Relaxed structures: amorphous Co56B18P18Zr8

A learned potential made each cell by melting and quenching, and DFT then relaxed it at 0 K.

A cell of the glass, with its volume free (18 B, 56 Co, 18 P and 8 Zr atoms), relaxed in r2SCAN:
100
Lattice="10.2494 0 0 0 10.2494 0 0 0 10.2494" pbc="T T T"
P 2.198 4.562 0.363
Co 0.779 7.755 0.39
P 4.923 6.748 0.486
Co 5.911 3.259 0.574
B 3.643 9.832 0.589
Co 9.39 0.8 0.705
P 8.167 2.656 0.741
Zr 3.232 2.188 0.971
Co 1.604 10.09 0.96
Co 0.278 5.268 1.092
Co 5.345 8.812 1.189
B 9.891 9.129 1.36
Co 6.554 5.493 1.489
Co 8.843 7 1.515
Co 4.095 5.016 1.583
B 6.898 7.452 1.682
Co 3.051 7.835 1.763
Co 7.887 9.158 1.811
Zr 6.274 0.967 2.094
P 8.632 4.853 2.144
P 0.981 6.979 2.368
Co 3.649 10.117 2.549
P 5.112 3.33 2.682
Co 7.309 3.327 2.679
Co 5.231 7.045 2.731
Co 2.084 5.137 2.926
P 9.034 0.318 2.95
Zr 0.154 2.925 3.046
Co 1.443 9.077 3.143
B 5.381 9.134 3.186
Co 9.98 5.672 3.549
Co 7.567 6.564 3.508
Co 9.444 8.357 3.662
P 2.114 0.899 3.787
Co 3.354 2.666 3.787
P 3.737 6.113 3.919
Co 5.66 5.011 4.018
Co 7.112 9.656 4.16
Co 8.266 1.809 4.266
B 6.063 7.86 4.312
Co 3.911 8.32 4.342
Co 0.147 0.461 4.637
Co 8.119 4.453 4.663
Co 6.067 2.654 4.763
P 2.092 4.131 4.839
Zr 1.502 7.1 5.016
B 7.705 7.931 4.974
Zr 4.585 0.554 5.069
B 9.845 2.271 5.467
Co 9.178 6.632 5.53
Co 2.244 9.681 5.502
Co 0.073 4.26 5.672
Co 1.658 2.076 5.834
Co 6.719 6.35 5.816
P 7.338 0.675 5.878
Co 8.817 9.233 5.948
Co 4.213 6.568 6.091
Co 5.849 8.58 6.132
P 6.438 4.237 6.259
B 3.79 8.713 6.413
Co 8.193 2.772 6.536
Zr 4.053 3.475 6.75
Co 2.2 5.216 6.78
B 7.914 7.75 6.814
P 0.595 9.35 6.751
B 0.4 6.035 6.951
Co 9.784 0.939 7.12
B 0.106 2.82 7.175
Co 5.852 1.297 7.338
B 4.977 9.768 7.438
B 0.572 4.379 7.61
Zr 8.441 5.241 7.64
B 6.454 7.338 7.64
Co 2.122 7.728 7.566
Co 9.774 7.676 7.739
B 7.91 1.325 7.849
Zr 2.768 0.592 7.933
Co 5.65 5.592 7.886
B 3.673 5.844 7.938
Co 7.187 9.419 8.034
Co 4.552 7.905 8.227
Co 6.689 3.427 8.472
Co 1.742 3.206 8.662
B 8.947 0.301 8.893
Co 9.271 2.528 8.948
Co 0.93 5.742 8.94
Co 0.643 9.676 8.942
P 4.883 2.197 9.142
Co 4.161 4.272 9.343
Co 4.961 0.029 9.423
Co 7.153 1.284 9.632
B 6.231 5.014 9.7
Co 3.05 6.458 9.744
P 9.347 6.585 9.691
Co 6.881 7.052 9.716
P 2.552 8.589 9.656
P 0.941 1.495 9.835
Co 8.882 8.729 9.873
Co 8.194 4.69 10.164
P 6.887 9.494 10.191

A cell of the glass, with its volume free (18 B, 56 Co, 18 P and 8 Zr atoms), relaxed in r2SCAN:
100
Lattice="10.2538 0 0 0 10.2538 0 0 0 10.2538" pbc="T T T"
B 1.623 7.152 0.061
P 8.777 2.155 0.215
B 1.433 3.779 0.336
P 6.254 4.565 0.314
Co 2.621 1.848 0.465
B 2.539 5.07 0.728
Co 5.96 6.731 0.724
Co 6.636 9.218 0.728
P 4.467 8.454 0.752
Co 8.218 5.448 0.872
P 8.124 7.61 0.91
Co 0.048 7.965 0.884
Co 4.827 2.415 1.141
B 6.281 1.029 1.173
Co 0.324 2.452 1.245
Co 1.126 0.079 1.392
B 3.269 0.147 1.409
Co 4.44 4.764 1.396
Co 7.26 2.765 1.692
P 10.173 4.639 1.845
Co 2.51 8.403 1.84
Co 1.51 6.205 2.002
Zr 8.596 0.23 2.148
Co 2.247 3.782 2.254
Co 5.272 0.178 2.572
B 5.416 6.044 2.629
B 4.116 3.312 2.833
P 7.634 4.687 2.799
Co 4.87 7.888 2.787
Co 2.955 1.503 3.004
Co 9.136 6.641 2.952
P 0.614 7.971 3.019
P 0.704 1.477 3.072
Co 9.281 3.183 3.282
Co 3.555 5.562 3.386
P 6.715 8.852 3.399
P 3.447 9.642 3.509
B 7.586 1.966 3.587
Co 5.69 4.469 3.835
Co 5.45 2.1 3.953
Co 1.264 9.769 3.965
Zr 0.9 5.166 4.38
Co 6.636 6.858 4.351
Co 8.67 8.702 4.375
Co 7.159 0.302 4.609
Co 9.448 1.093 4.602
Co 3.378 3.54 4.647
Co 1.193 2.656 4.809
Co 8.181 4.999 4.81
Zr 3.022 7.455 4.903
B 8.759 6.84 5.028
Co 5.059 9.174 4.986
Co 0.363 7.664 5.17
B 4.4 5.264 5.253
P 9.492 3.369 5.492
Co 7.454 2.49 5.567
B 0.1 9.791 5.578
Zr 3.065 0.861 5.819
P 5.641 0.961 5.89
B 8.61 10.067 5.863
Co 5.2 3.345 6.23
P 6.516 5.168 6.17
B 2.315 3.103 6.493
Co 5.001 6.65 6.608
Co 3.1 4.916 6.729
Co 9.428 6.255 6.846
P 1.328 6.391 6.752
Zr 7.088 8.103 6.819
Co 1.639 9.145 6.755
P 4.069 8.808 6.987
Co 0.699 4.129 7.073
Co 9.521 8.747 7.107
Zr 9.931 1.437 7.249
Co 8.326 4.183 7.153
Co 7.363 0.433 7.274
B 3.731 2.994 7.587
P 6.927 2.564 7.773
Co 2.936 7.199 7.846
Co 4.962 1.211 7.982
Co 2.201 1.887 8.18
P 4.382 5.691 8.501
Co 6.643 5.876 8.564
Co 0.672 7.619 8.604
B 9.214 5.005 8.711
Co 5.294 3.619 8.831
B 6.488 9.669 8.847
Co 5.067 8.221 8.859
Co 8.776 6.973 9.059
Co 0.07 3.345 9.174
Co 2.857 4.133 9.226
B 3.906 2.249 9.33
Zr 2.457 9.412 9.335
Co 7.785 3.674 9.409
B 6.985 7.887 9.363
Zr 9.046 9.59 9.491
P 0.741 1.177 9.668
Co 7.037 1.195 9.653
Co 0.369 5.559 10.128
Co 3.46 6.646 10.242
Co 4.737 0.29 10.25

A cell of the glass, with its volume free (18 B, 56 Co, 18 P and 8 Zr atoms), relaxed in r2SCAN:
100
Lattice="10.2421 0 0 0 10.2421 0 0 0 10.2421" pbc="T T T"
Zr 0.95 2.045 0.07
P 8.177 2.834 0.112
Co 2.606 4.603 0.295
Co 4.76 10.168 0.298
P 1.187 9.579 0.409
Co 5.963 3.301 0.515
Zr 10.006 5.272 0.476
Co 7.259 0.861 0.581
Co 9.331 9.821 0.584
B 4.381 5.139 0.908
Zr 3.096 7.556 0.929
P 7.474 6.21 1.151
Co 5.973 8.301 1.315
Co 2.773 0.526 1.361
B 3.005 2.652 1.438
Co 9.175 2.106 1.81
Co 7.799 4.166 1.829
B 5.837 0.156 2.009
Co 4.732 1.829 2.061
Co 1.334 3.348 2.148
Co 8.341 8.038 2.095
Co 5.695 5.659 2.254
P 1.731 5.483 2.388
Co 0.67 7.384 2.397
P 8.407 0.018 2.468
Co 0.615 0.663 2.619
Co 3.611 4.256 2.647
P 5.731 3.639 2.944
P 1.93 9.107 3.045
Co 4.129 9.525 2.988
Co 6.938 1.819 3.092
Co 9.864 4.8 3.131
P 5.159 7.514 3.19
B 8.707 3.148 3.388
B 0.204 2.648 3.489
Co 3.066 6.885 3.503
Co 6.552 9.31 3.45
P 9.129 6.679 3.578
B 5.383 0.732 3.821
Zr 2.827 1.761 3.919
Co 9.053 1.22 4.168
Co 7.413 4.398 4.239
Co 7.001 6.881 4.206
Co 1.727 4.563 4.447
Co 5.057 5.369 4.752
Zr 8.7 8.888 4.835
Co 0.926 9.935 4.816
B 0.607 1.67 4.938
Co 9.564 3.347 5.224
Zr 1.061 7.197 5.201
Co 4.844 8.144 5.234
Co 6.962 0.667 5.261
Co 4.41 0.357 5.524
P 3.408 4.073 5.591
P 2.856 9.043 5.641
Co 8.854 5.956 5.679
Zr 5.734 2.878 5.83
B 8.144 2.104 5.909
B 6.864 5.434 5.871
Co 1.55 2.771 6.316
P 0.463 4.778 6.287
B 3.433 2.013 6.381
Co 9.803 1.106 6.522
P 4.304 6.625 6.604
B 0.271 9.424 6.648
P 6.114 9.557 6.617
Co 6.817 7.408 6.686
Co 2.114 0.442 6.894
Co 7.861 3.898 6.873
Co 2.356 5.677 6.905
B 8.704 7.401 7.062
Co 8.351 9.439 7.278
Co 5.787 5.275 7.527
B 7.875 5.838 7.62
Co 1.79 8.172 7.647
Co 4.175 8.872 7.606
Co 7.291 1.426 7.668
Co 3.565 3.639 7.71
Co 4.482 1.102 7.82
Co 10.135 6.261 7.834
B 10.006 8.271 7.842
B 0.765 1.872 7.93
B 2.543 2.027 8.198
B 9.238 4.57 8.325
Co 1.037 4.035 8.421
Co 9.175 2.606 8.471
Co 0.129 10.176 8.613
Co 3.822 6.429 8.705
Co 6.371 9.712 8.76
P 1.755 6.131 9.095
Co 2.686 0.036 9.174
B 8.36 0.111 9.156
P 4.84 4.315 9.264
P 5.785 1.591 9.42
Co 7.593 4.73 9.377
Zr 8.08 7.801 9.451
P 5.105 8.138 9.513
Co 0.461 7.778 9.809
Co 3.756 2.322 9.892
Co 5.732 6.145 10.097
